Relaxed surfaces of CoNiSi4 (P4/mmm)

Miller indices refer to the conventional cell with roughly a = 3.8 Å, c = 5.3 Å. A slab's termination, or an adsorbate's site, needn't be the most stable one. Unless it was free, the lattice is the bulk crystal's, which may come from another functional.

A (101) slab with N added as an adsorbate (Co6NNi6Si24), relaxed in RPBE with the first 20 atoms held:
37
Lattice="-7.6455 0 0 -3.8228 -6.6379 0 0 0 21.8601" pbc="T T F"
Si -5.734 -3.265 5.846
Si -1.911 -3.265 5.846
Si -7.646 -0.02 5.814
Si -3.823 -0.02 5.814
Ni -9.557 -5.509 6.507
Ni -5.734 -5.509 6.507
Co -7.646 -2.195 6.533
Co -3.823 -2.195 6.533
Si -7.646 -4.392 7.334
Si -3.823 -4.392 7.334
Si -5.734 -1.094 7.317
Si -1.911 -1.094 7.317
Si -7.646 -2.219 8.835
Si -3.823 -2.219 8.835
Si -9.557 -5.488 8.87
Si -5.734 -5.488 8.87
Co -7.646 -4.403 9.68
Co -3.823 -4.403 9.68
Ni -5.734 -1.084 9.68
Ni -1.911 -1.084 9.68
Si -7.657 -6.589 10.533
Si -3.812 -6.589 10.533
Si -9.557 -3.337 10.477
Si -5.734 -3.303 10.551
Si -5.734 -1.088 12.001
Si -1.911 -1.096 11.977
Si -7.608 -4.418 12.06
Si -3.86 -4.418 12.06
Ni -9.557 -3.427 12.774
Co -3.798 -0.014 12.851
Co -0.024 -0.014 12.851
Ni -5.734 -3.248 13.011
Si -9.557 -5.654 13.469
Si -5.734 -5.562 13.551
Si -8.013 -2.041 13.927
Si -3.455 -2.041 13.927
N -1.911 -2.514 14.655

A (101) slab with N added as an adsorbate (Co6NNi6Si24), relaxed in RPBE with the first 20 atoms held:
37
Lattice="-7.6455 0 0 -3.8228 -6.6379 0 0 0 21.8601" pbc="T T F"
Si -5.734 -3.265 5.846
Si -1.911 -3.265 5.846
Si -7.646 -0.02 5.814
Si -3.823 -0.02 5.814
Ni -9.557 -5.509 6.507
Ni -5.734 -5.509 6.507
Co -7.646 -2.195 6.533
Co -3.823 -2.195 6.533
Si -7.646 -4.392 7.334
Si -3.823 -4.392 7.334
Si -5.734 -1.094 7.317
Si -1.911 -1.094 7.317
Si -7.646 -2.219 8.835
Si -3.823 -2.219 8.835
Si -9.557 -5.488 8.87
Si -5.734 -5.488 8.87
Co -7.646 -4.403 9.68
Co -3.823 -4.403 9.68
Ni -5.734 -1.084 9.68
Ni -1.911 -1.084 9.68
Si -7.642 -6.598 10.497
Si -3.836 -6.621 10.478
Si -9.542 -3.32 10.456
Si -5.738 -3.323 10.457
Si -3.802 -4.503 12.014
Si -7.624 -4.406 12.019
Si -5.773 -1.077 11.99
Si -1.899 -1.082 12.026
Co -7.64 -6.62 12.791
Co -3.815 -6.606 12.793
Ni -9.472 -3.315 12.811
Ni -5.764 -3.315 12.855
Si -9.533 -5.594 13.426
N -3.746 -3.364 13.376
Si -5.749 -5.611 13.452
Si -7.628 -2.148 13.576
Si -4.216 -1.823 13.921
